Relaxed structures from a DFT study of interstitial H near the interface of pseudomorphic Si0.5Ge0.5 on Si(001)

They can include metastable forms and reference structures, such as a clean host or a free molecule. Learned potentials proposed many of the starting structures, and made any amorphous part.

A periodic cell (Ge60HSi180, charge -1), relaxed in r2SCAN:
241
Lattice="12.174 0 0 0 12.174 0 0 0 33.1968" pbc="T T T"
Ge 7.906 0.596 0.702
Si 11.586 1.819 0.687
Si 3.042 3.024 0.741
Si 6.671 4.266 0.683
Ge 10.342 5.471 0.678
Ge 1.83 6.672 0.728
Si 5.462 7.966 0.7
Ge 9.114 9.163 0.713
Ge 0.624 10.312 0.712
Si 4.265 11.573 0.737
Ge 0.025 0.023 2.121
Si 3.653 1.211 2.119
Ge 7.251 2.454 2.116
Ge 10.996 3.63 2.109
Si 2.414 4.818 2.12
Ge 6.075 6.11 2.061
Ge 9.787 7.318 2.137
Si 1.228 8.499 2.134
Si 4.893 9.764 2.105
Si 8.481 10.963 2.134
Si 1.866 0.618 3.519
Si 5.447 1.793 3.521
Ge 9.128 3.044 3.527
Si 0.627 4.26 3.526
Ge 4.231 5.477 3.504
Ge 7.902 6.729 3.53
Si 11.636 7.882 3.524
Ge 3.058 9.152 3.515
Si 6.684 10.364 3.515
Ge 10.319 11.559 3.513
Si 6.087 0.001 4.901
Ge 1.228 2.431 4.944
Ge 4.868 3.622 4.943
Si 0.027 6.067 4.89
Si 3.652 7.307 4.901
Si 7.294 8.564 4.895
Ge 10.997 9.704 4.907
Si 2.473 11.009 4.904
Ge 9.73 1.214 4.992
Ge 8.5 4.875 4.967
Si 7.857 0.618 6.327
Ge 10.398 5.481 6.347
Ge 1.85 6.664 6.309
Ge 5.484 7.903 6.282
Ge 9.128 9.092 6.321
Ge 0.653 10.426 6.326
Si 4.275 11.601 6.275
Si 11.582 1.818 6.373
Si 3.043 3.06 6.361
Si 6.691 4.221 6.353
Ge 3.668 1.22 7.737
Si 7.27 2.416 7.713
Si 10.998 3.63 7.722
Si 2.473 4.854 7.743
Ge 6.089 6.055 7.748
Ge 1.218 8.534 7.725
Ge 4.871 9.778 7.686
Ge 8.56 10.991 7.72
Si 0.018 0.042 7.78
Si 9.727 7.283 7.755
Si 5.494 1.868 9.14
Ge 9.137 3.02 9.071
Ge 0.639 4.242 9.147
Si 4.255 5.445 9.146
Si 7.928 6.697 9.117
Ge 6.712 10.371 9.143
Si 10.394 11.552 9.133
Si 1.834 0.624 9.15
Ge 11.542 7.916 9.161
Ge 3.059 9.15 9.158
Ge 9.751 1.187 10.537
Si 4.845 3.642 10.53
Ge 8.523 4.874 10.506
Si 0.057 6.094 10.531
Si 10.931 9.756 10.54
Si 2.437 10.995 10.506
Ge 6.12 0.065 10.567
Si 1.28 2.42 10.557
Ge 3.675 7.268 10.572
Ge 7.324 8.5 10.558
Ge 6.677 4.223 11.95
Ge 10.391 5.52 11.904
Si 9.139 9.185 11.947
Ge 0.627 10.355 11.892
Ge 4.232 11.605 11.944
Si 7.95 0.623 11.994
Ge 11.619 1.811 11.951
Si 3.063 3.05 11.952
Si 1.834 6.642 11.953
Si 5.504 7.888 11.963
Si 3.666 1.26 13.345
Ge 1.23 8.486 13.325
Ge 4.897 9.729 13.334
Si 8.563 10.984 13.339
Si 0.038 12.142 13.335
Si 7.341 2.418 13.365
Ge 10.995 3.692 13.361
Si 2.448 4.854 13.353
Ge 6.067 6.078 13.404
Ge 9.699 7.343 13.355
Ge 1.845 0.616 14.733
Si 9.124 3.134 14.703
Si 0.651 4.286 14.75
Si 10.423 11.505 14.673
Ge 5.496 1.839 14.771
Si 4.223 5.455 14.785
Si 7.914 6.665 14.782
Ge 11.549 7.952 14.79
Ge 3.069 9.077 14.784
Ge 6.746 10.381 14.764
Ge 10.083 1.328 15.869
Ge 1.272 2.485 16.175
Si 4.882 3.678 16.173
Si 8.525 4.869 16.167
Ge 0.016 6.075 16.183
Si 3.654 7.249 16.191
Ge 7.305 8.49 16.187
Si 10.933 9.78 16.186
Ge 2.416 10.939 16.194
Si 6.008 12.153 16.186
H 8.797 0.875 16.864
Si 6.696 4.276 17.534
Si 11.632 1.858 17.577
Si 3.11 3.066 17.58
Si 10.328 5.466 17.554
Si 1.846 6.697 17.581
Si 5.447 7.889 17.569
Si 9.139 9.14 17.565
Si 0.561 10.346 17.568
Si 4.247 11.553 17.584
Si 7.57 0.508 17.816
Si 3.652 1.218 18.932
Si 10.931 3.653 18.927
Si 2.439 4.867 18.938
Si 6.077 6.077 18.927
Si 9.736 7.3 18.916
Si 1.199 8.522 18.924
Si 4.853 9.719 18.927
Si 12.152 12.172 18.926
Si 7.237 2.481 18.976
Si 8.484 10.896 18.991
Si 1.809 0.614 20.283
Si 5.438 1.838 20.329
Si 9.113 3.038 20.294
Si 0.595 4.257 20.281
Si 4.255 5.476 20.302
Si 7.905 6.694 20.28
Si 11.555 7.904 20.287
Si 3.024 9.13 20.287
Si 6.658 10.307 20.324
Si 10.329 11.572 20.292
Si 1.196 2.433 21.648
Si 8.506 4.87 21.649
Si 12.161 6.08 21.65
Si 10.94 9.735 21.642
Si 2.419 10.96 21.646
Si 9.715 1.215 21.657
Si 4.834 3.66 21.688
Si 3.638 7.303 21.653
Si 7.281 8.493 21.677
Si 6.07 12.167 21.656
Si 7.892 0.601 23.018
Si 11.547 1.825 23.01
Si 3.009 3.048 23.028
Si 6.681 4.261 23.019
Si 10.333 5.475 23.01
Si 1.812 6.692 23.012
Si 5.455 7.899 23.031
Si 9.117 9.124 23.013
Si 0.591 10.348 23.005
Si 4.243 11.566 23.015
Si 3.633 1.217 24.372
Si 7.29 2.431 24.372
Si 10.94 3.651 24.373
Si 2.41 4.871 24.382
Si 6.068 6.076 24.384
Si 9.728 7.3 24.373
Si 1.2 8.521 24.367
Si 4.854 9.737 24.371
Si 8.508 10.95 24.373
Si 12.157 12.172 24.369
Si 1.809 0.609 25.73
Si 5.463 1.824 25.728
Si 9.117 3.04 25.733
Si 0.587 4.265 25.739
Si 4.243 5.468 25.737
Si 7.902 6.691 25.732
Si 11.553 7.913 25.734
Si 3.028 9.128 25.726
Si 6.681 10.343 25.73
Si 10.334 11.564 25.732
Si 9.728 1.215 27.094
Si 1.205 2.437 27.091
Si 4.858 3.644 27.097
Si 8.51 4.865 27.094
Si 12.158 6.09 27.099
Si 3.636 7.301 27.087
Si 7.292 8.518 27.091
Si 10.944 9.739 27.093
Si 2.422 10.956 27.085
Si 6.074 12.171 27.087
Si 7.898 0.607 28.449
Si 5.464 7.905 28.444
Si 0.601 10.351 28.446
Si 4.248 11.564 28.446
Si 11.557 1.826 28.451
Si 3.033 3.042 28.453
Si 6.685 4.254 28.455
Si 10.334 5.477 28.456
Si 1.815 6.699 28.453
Si 9.116 9.131 28.453
Si 0.003 0.003 29.811
Si 3.641 1.215 29.808
Si 7.292 2.426 29.816
Si 10.952 3.65 29.813
Si 2.432 4.873 29.81
Si 6.072 6.08 29.808
Si 9.721 7.303 29.812
Si 1.21 8.531 29.809
Si 4.86 9.733 29.797
Si 8.511 10.96 29.812
Si 1.83 0.604 31.182
Si 5.46 1.826 31.175
Si 9.125 3.036 31.168
Si 0.613 4.254 31.168
Si 4.254 5.479 31.181
Si 7.891 6.695 31.17
Si 11.554 7.918 31.158
Si 3.043 9.133 31.168
Si 6.678 10.348 31.161
Si 10.349 11.572 31.16
Si 9.763 1.22 32.528
Si 1.233 2.434 32.542
Si 4.843 3.647 32.547
Si 8.483 4.854 32.514
Si 0.003 6.09 32.496
Si 3.664 7.318 32.532
Si 7.274 8.524 32.523
Si 10.952 9.746 32.507
Si 2.469 10.957 32.539
Si 6.053 12.164 32.524

A periodic cell (Ge60HSi180, charge -1), relaxed in r2SCAN:
241
Lattice="12.174 0 0 0 12.174 0 0 0 33.1968" pbc="T T T"
Ge 7.908 0.596 0.702
Si 11.589 1.818 0.687
Si 3.044 3.023 0.742
Si 6.674 4.265 0.684
Ge 10.345 5.471 0.679
Ge 1.833 6.672 0.728
Si 5.465 7.965 0.7
Ge 9.116 9.163 0.712
Ge 0.626 10.311 0.712
Si 4.267 11.572 0.737
Ge 0.023 0.022 2.12
Si 3.651 1.209 2.119
Ge 7.248 2.453 2.118
Ge 10.994 3.628 2.109
Si 2.412 4.817 2.12
Ge 6.072 6.109 2.061
Ge 9.782 7.318 2.137
Si 1.225 8.498 2.132
Si 4.891 9.763 2.105
Si 8.479 10.963 2.134
Si 1.861 0.619 3.518
Si 5.441 1.796 3.523
Ge 9.123 3.047 3.527
Si 0.622 4.262 3.525
Ge 4.226 5.48 3.505
Ge 7.894 6.735 3.531
Si 11.631 7.885 3.523
Ge 3.053 9.154 3.514
Si 6.679 10.368 3.515
Ge 10.314 11.562 3.512
Si 6.076 0.003 4.903
Ge 1.218 2.433 4.944
Ge 4.856 3.624 4.945
Si 0.017 6.07 4.889
Si 3.642 7.311 4.903
Si 7.28 8.569 4.898
Ge 10.988 9.707 4.907
Si 2.463 11.011 4.907
Ge 9.719 1.217 4.993
Ge 8.488 4.879 4.964
Si 7.843 0.625 6.327
Ge 10.383 5.49 6.343
Ge 1.837 6.669 6.308
Ge 5.467 7.913 6.288
Ge 9.115 9.1 6.32
Ge 0.639 10.431 6.329
Si 4.261 11.605 6.278
Si 11.569 1.826 6.372
Si 3.029 3.064 6.363
Si 6.678 4.228 6.352
Ge 3.65 1.224 7.739
Si 7.255 2.424 7.714
Si 10.978 3.638 7.715
Si 2.453 4.859 7.741
Ge 6.074 6.062 7.747
Ge 1.199 8.535 7.724
Ge 4.845 9.786 7.697
Ge 8.542 10.997 7.72
Si 0.001 0.048 7.778
Si 9.712 7.291 7.752
Si 5.475 1.877 9.14
Ge 9.12 3.029 9.071
Ge 0.612 4.255 9.143
Si 4.236 5.456 9.141
Si 7.912 6.708 9.114
Ge 6.692 10.38 9.145
Si 10.373 11.562 9.133
Si 1.812 0.632 9.152
Ge 11.523 7.922 9.166
Ge 3.026 9.162 9.17
Ge 9.729 1.196 10.54
Si 4.824 3.655 10.524
Ge 8.507 4.886 10.503
Si 0.03 6.1 10.544
Si 10.909 9.767 10.542
Si 2.394 11.008 10.527
Ge 6.097 0.074 10.566
Si 1.245 2.433 10.551
Ge 3.653 7.275 10.572
Ge 7.306 8.508 10.556
Si 3.026 3.073 11.928
Ge 6.66 4.239 11.938
Ge 10.367 5.523 11.917
Si 9.119 9.197 11.945
Ge 0.577 10.379 11.926
Ge 4.204 11.615 11.939
Si 7.924 0.636 11.992
Ge 11.594 1.82 11.958
Si 1.813 6.652 11.955
Si 5.483 7.896 11.957
Si 3.606 1.282 13.308
Si 2.425 4.862 13.349
Ge 1.212 8.498 13.327
Ge 4.878 9.738 13.326
Si 8.549 10.995 13.338
Si 7.324 2.441 13.358
Ge 10.959 3.689 13.372
Ge 6.053 6.091 13.402
Ge 9.687 7.359 13.353
Si 12.148 12.164 13.377
Ge 1.817 0.625 14.731
Ge 5.434 1.874 14.713
Si 9.102 3.11 14.734
Si 0.631 4.281 14.746
Si 10.343 11.559 14.744
Si 4.204 5.467 14.779
Si 7.904 6.685 14.78
Ge 11.538 7.956 14.794
Ge 3.058 9.088 14.78
Ge 6.731 10.393 14.752
Si 6.007 0.041 16.109
Ge 9.762 1.275 16.086
Ge 1.21 2.473 16.182
Si 4.855 3.687 16.161
Si 8.513 4.883 16.152
Ge 0.012 6.072 16.183
Si 3.648 7.263 16.186
Ge 7.307 8.511 16.184
Si 10.945 9.796 16.183
Ge 2.441 10.959 16.192
Si 7.765 0.937 17.297
Si 6.677 4.317 17.519
Si 10.333 5.429 17.547
Si 11.555 1.821 17.577
Si 3.071 3.064 17.559
Si 1.848 6.697 17.578
Si 5.446 7.912 17.556
Si 9.185 9.06 17.555
Si 0.587 10.346 17.566
Si 4.282 11.586 17.572
H 8.193 11.861 18.225
Si 3.657 1.232 18.92
Si 7.271 2.526 18.917
Si 10.954 3.632 18.93
Si 2.446 4.87 18.93
Si 6.079 6.109 18.922
Si 9.764 7.251 18.92
Si 1.22 8.52 18.923
Si 4.87 9.742 18.909
Si 0.004 12.168 18.922
Si 8.647 10.623 19.186
Si 1.832 0.606 20.28
Si 5.481 1.825 20.282
Si 9.129 3.03 20.284
Si 0.614 4.249 20.281
Si 4.268 5.476 20.291
Si 7.92 6.684 20.279
Si 11.577 7.892 20.288
Si 3.05 9.133 20.282
Si 6.665 10.285 20.345
Si 10.416 11.546 20.357
Si 1.22 2.426 21.644
Si 8.523 4.857 21.642
Si 3.659 7.303 21.647
Si 2.445 10.953 21.648
Si 6.099 12.172 21.64
Si 9.736 1.211 21.655
Si 4.877 3.646 21.651
Si 0.013 6.072 21.651
Si 7.305 8.475 21.68
Si 10.992 9.703 21.68
Si 7.918 0.592 23.013
Si 11.571 1.817 23.009
Si 3.048 3.033 23.006
Si 6.703 4.248 23.011
Si 10.353 5.467 23.004
Si 1.838 6.685 23.011
Si 5.475 7.884 23.034
Si 9.14 9.113 23.015
Si 0.64 10.327 23.033
Si 4.272 11.558 23.004
Si 3.66 1.207 24.365
Si 7.311 2.421 24.37
Si 10.962 3.643 24.37
Si 2.443 4.857 24.368
Si 6.09 6.061 24.388
Si 9.748 7.288 24.376
Si 1.24 8.503 24.385
Si 4.879 9.729 24.369
Si 8.53 10.94 24.375
Si 0.007 12.163 24.369
Si 1.833 0.603 25.725
Si 5.484 1.814 25.728
Si 9.138 3.031 25.73
Si 0.614 4.255 25.727
Si 4.264 5.456 25.738
Si 7.921 6.68 25.736
Si 11.575 7.903 25.733
Si 3.061 9.118 25.736
Si 6.702 10.335 25.731
Si 10.355 11.555 25.73
Si 9.746 1.207 27.092
Si 1.224 2.43 27.088
Si 4.875 3.634 27.096
Si 8.528 4.854 27.093
Si 0.007 6.079 27.094
Si 3.662 7.291 27.091
Si 7.31 8.508 27.09
Si 10.962 9.73 27.091
Si 2.442 10.95 27.085
Si 6.091 12.162 27.086
Si 7.915 0.6 28.447
Si 11.575 1.821 28.449
Si 5.485 7.896 28.448
Si 0.618 10.346 28.445
Si 4.264 11.558 28.446
Si 3.048 3.035 28.454
Si 6.701 4.245 28.454
Si 10.354 5.468 28.452
Si 1.834 6.692 28.453
Si 9.133 9.124 28.45
Si 3.654 1.208 29.81
Si 7.304 2.419 29.817
Si 10.965 3.643 29.813
Si 2.445 4.866 29.81
Si 6.087 6.072 29.811
Si 9.735 7.295 29.809
Si 1.224 8.524 29.806
Si 4.872 9.726 29.796
Si 8.523 10.953 29.811
Si 0.015 12.171 29.809
Si 1.839 0.6 31.18
Si 5.469 1.822 31.176
Si 9.135 3.032 31.168
Si 0.624 4.25 31.167
Si 4.265 5.475 31.181
Si 7.905 6.69 31.17
Si 11.565 7.914 31.155
Si 3.053 9.129 31.166
Si 6.688 10.344 31.161
Si 10.358 11.569 31.158
Si 9.768 1.216 32.528
Si 1.238 2.431 32.542
Si 4.849 3.643 32.547
Si 8.489 4.85 32.515
Si 0.008 6.087 32.497
Si 3.67 7.315 32.531
Si 7.28 8.519 32.521
Si 10.957 9.742 32.506
Si 2.473 10.954 32.539
Si 6.058 12.159 32.523

A periodic cell (Ge60HSi180, charge -1), relaxed in r2SCAN:
241
Lattice="12.174 0 0 0 12.174 0 0 0 33.1968" pbc="T T T"
Ge 7.907 0.596 0.701
Si 11.587 1.818 0.686
Si 3.042 3.023 0.741
Si 6.672 4.266 0.683
Ge 10.342 5.472 0.679
Ge 1.831 6.671 0.726
Si 5.463 7.965 0.699
Ge 9.114 9.162 0.712
Ge 0.625 10.311 0.711
Si 4.265 11.572 0.736
Ge 0.021 0.021 2.121
Si 3.65 1.208 2.121
Ge 7.248 2.453 2.118
Ge 10.993 3.628 2.109
Si 2.411 4.817 2.121
Ge 6.071 6.109 2.063
Ge 9.781 7.317 2.139
Si 1.224 8.497 2.133
Si 4.889 9.762 2.106
Si 8.477 10.962 2.135
Si 1.859 0.615 3.521
Si 5.442 1.792 3.525
Ge 9.123 3.043 3.529
Si 0.622 4.259 3.528
Ge 4.226 5.477 3.508
Ge 7.895 6.73 3.535
Si 11.631 7.881 3.526
Ge 3.053 9.149 3.516
Si 6.678 10.363 3.518
Ge 10.314 11.557 3.516
Ge 1.219 2.428 4.948
Ge 4.858 3.619 4.949
Si 0.018 6.066 4.894
Si 3.643 7.306 4.908
Si 7.281 8.564 4.903
Ge 10.988 9.702 4.913
Si 2.461 11.005 4.91
Si 6.076 12.172 4.907
Ge 9.719 1.212 4.997
Ge 8.492 4.873 4.97
Si 7.845 0.617 6.333
Ge 1.838 6.663 6.316
Ge 5.468 7.905 6.295
Ge 9.116 9.092 6.328
Ge 0.64 10.421 6.337
Si 4.261 11.596 6.282
Si 11.57 1.817 6.378
Si 3.032 3.056 6.368
Si 6.681 4.22 6.357
Ge 10.388 5.48 6.352
Ge 3.65 1.215 7.745
Si 7.258 2.415 7.721
Si 10.984 3.627 7.728
Si 2.456 4.851 7.748
Ge 1.199 8.527 7.739
Ge 4.847 9.779 7.705
Ge 8.544 10.989 7.728
Si 0.002 0.04 7.787
Ge 6.078 6.052 7.754
Si 9.715 7.282 7.76
Si 5.477 1.862 9.145
Ge 9.123 3.017 9.082
Si 4.24 5.445 9.148
Si 7.916 6.695 9.124
Si 10.375 11.551 9.144
Si 1.814 0.621 9.162
Ge 0.621 4.241 9.157
Ge 11.523 7.909 9.179
Ge 3.029 9.154 9.181
Ge 6.694 10.369 9.154
Si 4.824 3.639 10.53
Ge 8.51 4.873 10.518
Si 2.397 10.999 10.539
Ge 6.1 0.063 10.578
Ge 9.732 1.184 10.555
Si 1.255 2.418 10.571
Si 0.032 6.083 10.556
Ge 3.658 7.264 10.579
Ge 7.31 8.498 10.566
Si 10.912 9.756 10.556
Ge 6.656 4.217 11.943
Ge 10.37 5.503 11.938
Ge 0.582 10.366 11.94
Si 7.928 0.619 12.008
Ge 11.598 1.806 11.973
Si 3.042 3.049 11.955
Si 1.819 6.639 11.962
Si 5.486 7.886 11.967
Si 9.12 9.183 11.959
Ge 4.209 11.602 11.954
Si 3.632 1.259 13.35
Ge 1.212 8.479 13.336
Ge 4.886 9.727 13.344
Si 7.326 2.429 13.369
Ge 10.956 3.668 13.396
Si 2.428 4.849 13.362
Ge 6.052 6.071 13.397
Ge 9.699 7.346 13.365
Si 8.556 10.981 13.355
Si 12.145 12.15 13.392
Ge 1.818 0.611 14.748
Ge 5.469 1.835 14.761
Si 9.099 3.078 14.756
Si 0.631 4.274 14.76
Si 4.21 5.455 14.789
Si 7.9 6.66 14.77
Ge 11.538 7.979 14.81
Ge 3.055 9.079 14.788
Ge 6.733 10.381 14.776
Si 10.34 11.563 14.765
Ge 9.706 1.24 16.143
Si 6.06 0.015 16.186
Ge 1.206 2.464 16.195
Si 4.86 3.672 16.171
Si 8.511 4.868 16.154
Ge 0.001 6.077 16.181
Si 3.645 7.252 16.194
Ge 7.29 8.468 16.178
Si 10.913 9.805 16.221
Ge 2.432 10.942 16.209
Si 7.857 0.65 17.53
Si 6.686 4.281 17.531
Si 9.136 9.054 17.547
Si 11.54 1.812 17.573
Si 3.074 3.05 17.566
Si 10.324 5.437 17.552
Si 1.837 6.69 17.577
Si 5.437 7.903 17.568
Si 0.571 10.345 17.579
Si 4.282 11.563 17.577
H 10.088 11.431 17.747
Si 8.77 11.031 18.732
Si 3.673 1.222 18.926
Si 7.284 2.458 18.907
Si 10.949 3.635 18.923
Si 2.444 4.865 18.931
Si 6.085 6.09 18.917
Si 9.739 7.259 18.918
Si 1.221 8.522 18.922
Si 4.907 9.748 18.939
Si 12.162 12.171 18.935
Si 6.815 10.382 20.192
Si 1.834 0.614 20.268
Si 5.488 1.828 20.291
Si 9.119 3.036 20.28
Si 0.606 4.255 20.279
Si 4.267 5.476 20.289
Si 7.908 6.696 20.286
Si 11.563 7.904 20.276
Si 3.057 9.141 20.27
Si 10.379 11.576 20.343
Si 1.221 2.431 21.639
Si 8.516 4.866 21.641
Si 0.003 6.085 21.64
Si 3.659 7.314 21.637
Si 7.304 8.553 21.609
Si 2.443 10.963 21.635
Si 6.106 12.143 21.606
Si 9.731 1.223 21.667
Si 4.872 3.65 21.651
Si 10.961 9.727 21.66
Si 7.899 0.603 23.002
Si 11.567 1.834 23.005
Si 3.042 3.045 23.003
Si 6.697 4.259 23.009
Si 10.348 5.476 22.998
Si 1.832 6.697 22.997
Si 5.496 7.919 22.985
Si 9.123 9.12 22.998
Si 0.621 10.342 23
Si 4.277 11.57 22.984
Si 4.876 9.741 24.349
Si 3.655 1.213 24.354
Si 7.301 2.429 24.365
Si 10.962 3.657 24.367
Si 2.438 4.872 24.362
Si 6.088 6.093 24.358
Si 9.737 7.301 24.361
Si 1.226 8.521 24.363
Si 8.522 10.952 24.357
Si 0 12.172 24.356
Si 1.827 0.612 25.715
Si 5.474 1.825 25.722
Si 9.132 3.039 25.721
Si 0.612 4.27 25.726
Si 4.264 5.479 25.721
Si 7.915 6.69 25.724
Si 11.566 7.914 25.72
Si 3.054 9.131 25.716
Si 6.696 10.344 25.718
Si 10.347 11.564 25.718
Si 9.741 1.215 27.084
Si 1.22 2.438 27.08
Si 4.87 3.65 27.082
Si 8.521 4.863 27.085
Si 0.001 6.093 27.087
Si 3.654 7.304 27.079
Si 7.305 8.519 27.081
Si 10.956 9.74 27.083
Si 2.438 10.958 27.073
Si 6.086 12.17 27.078
Si 7.909 0.606 28.44
Si 11.57 1.827 28.442
Si 3.045 3.046 28.443
Si 6.695 4.253 28.446
Si 10.347 5.477 28.445
Si 1.829 6.703 28.445
Si 5.478 7.906 28.438
Si 9.127 9.131 28.444
Si 0.614 10.352 28.435
Si 4.26 11.565 28.438
Si 0.012 0.003 29.802
Si 3.651 1.217 29.801
Si 7.299 2.425 29.81
Si 10.96 3.65 29.806
Si 2.439 4.874 29.803
Si 6.081 6.08 29.803
Si 9.73 7.302 29.804
Si 1.219 8.533 29.802
Si 4.868 9.733 29.791
Si 8.519 10.96 29.805
Si 1.837 0.605 31.175
Si 5.465 1.826 31.172
Si 9.131 3.036 31.162
Si 0.619 4.254 31.162
Si 4.26 5.479 31.176
Si 7.899 6.694 31.165
Si 11.561 7.918 31.151
Si 3.049 9.133 31.163
Si 6.684 10.348 31.157
Si 10.356 11.572 31.153
Si 9.766 1.22 32.525
Si 1.235 2.434 32.538
Si 4.846 3.646 32.544
Si 8.486 4.853 32.512
Si 0.005 6.09 32.494
Si 3.667 7.317 32.529
Si 7.277 8.522 32.519
Si 10.954 9.746 32.504
Si 2.471 10.957 32.535
Si 6.056 12.163 32.522
